Relaxed point defects in FeNi7 (Fm-3m)

Each is one defect in a periodic cell, named by the atoms that it adds and removes. Nearby atoms may have rearranged, and its site needn't be the most stable one. Unless it was free, the lattice is the bulk crystal's, which may come from another functional.

One interstitial B atom (BFe8Ni56, net moment 62.8 μB), relaxed in r2SCAN with the lattice free:
65
Lattice="7.0194 0 -7.0194 -7.0194 -7.0194 0 0 7.0194 -7.0194" pbc="T T T"
Fe 3.534 3.531 -14.032
Fe 7.01 7.007 -14.032
Ni 1.762 1.759 -13.926
Fe 7.01 3.531 -10.556
Fe 3.534 7.007 -10.556
Ni 0.008 0.005 -10.539
Ni 1.762 1.759 -10.539
Ni 3.517 3.514 -10.539
Ni 5.272 5.269 -10.544
Ni 1.762 -3.382 -8.785
Ni -0.005 -1.737 -8.784
Ni -1.734 -0.008 -8.784
Ni 1.762 0.004 -8.785
Ni -3.379 1.759 -8.785
Ni 0.007 1.759 -8.785
Ni 3.517 1.759 -8.785
Ni 6.904 1.759 -8.785
Ni 1.762 3.514 -8.785
Ni 5.258 3.526 -8.784
Ni 3.529 5.255 -8.784
Ni 1.762 6.901 -8.785
Ni -0.015 -3.483 -7.007
Ni -1.747 -1.75 -7.027
Ni 1.761 -1.737 -7.018
Ni -3.48 -0.018 -7.007
Fe 0.008 0.005 -7.03
Ni 3.517 0.005 -7.03
Ni -1.734 1.758 -7.018
Ni 1.762 1.759 -7.03
Ni 5.258 1.76 -7.018
Ni 0.008 3.514 -7.03
Fe 3.516 3.513 -7.03
Ni 1.763 5.255 -7.018
Ni -0.005 -5.259 -5.261
Ni -1.747 -3.502 -5.275
Ni 1.761 -3.493 -5.261
Ni -3.499 -1.75 -5.275
Ni 0.004 -1.75 -5.275
Ni 3.521 -1.75 -5.275
Ni -5.256 -0.008 -5.261
Ni -1.747 0.001 -5.275
Ni 1.761 -0.008 -5.289
Ni 5.272 0 -5.275
Ni -3.49 1.758 -5.261
Ni -0.005 1.758 -5.289
Ni 3.529 1.76 -5.289
Ni -1.747 3.518 -5.275
Ni 1.763 3.526 -5.289
Ni 0.003 5.269 -5.275
Ni 1.762 1.759 -3.643
Ni -1.734 -5.259 -3.532
Ni -3.48 -3.483 -3.542
Fe 0.008 -3.506 -3.519
Ni -1.747 -1.75 -3.523
Ni 1.761 -1.764 -3.532
Ni -5.256 -1.737 -3.532
Fe -3.503 0.005 -3.519
Ni -0.015 -0.018 -3.542
Ni -1.761 1.758 -3.532
B -5.257 -5.26 -1.765
Ni -1.734 -3.493 -1.766
Ni -0.005 -1.764 -1.766
Ni -3.49 -1.737 -1.766
Ni -1.761 -0.008 -1.766
Ni -1.747 -1.75 -0.006
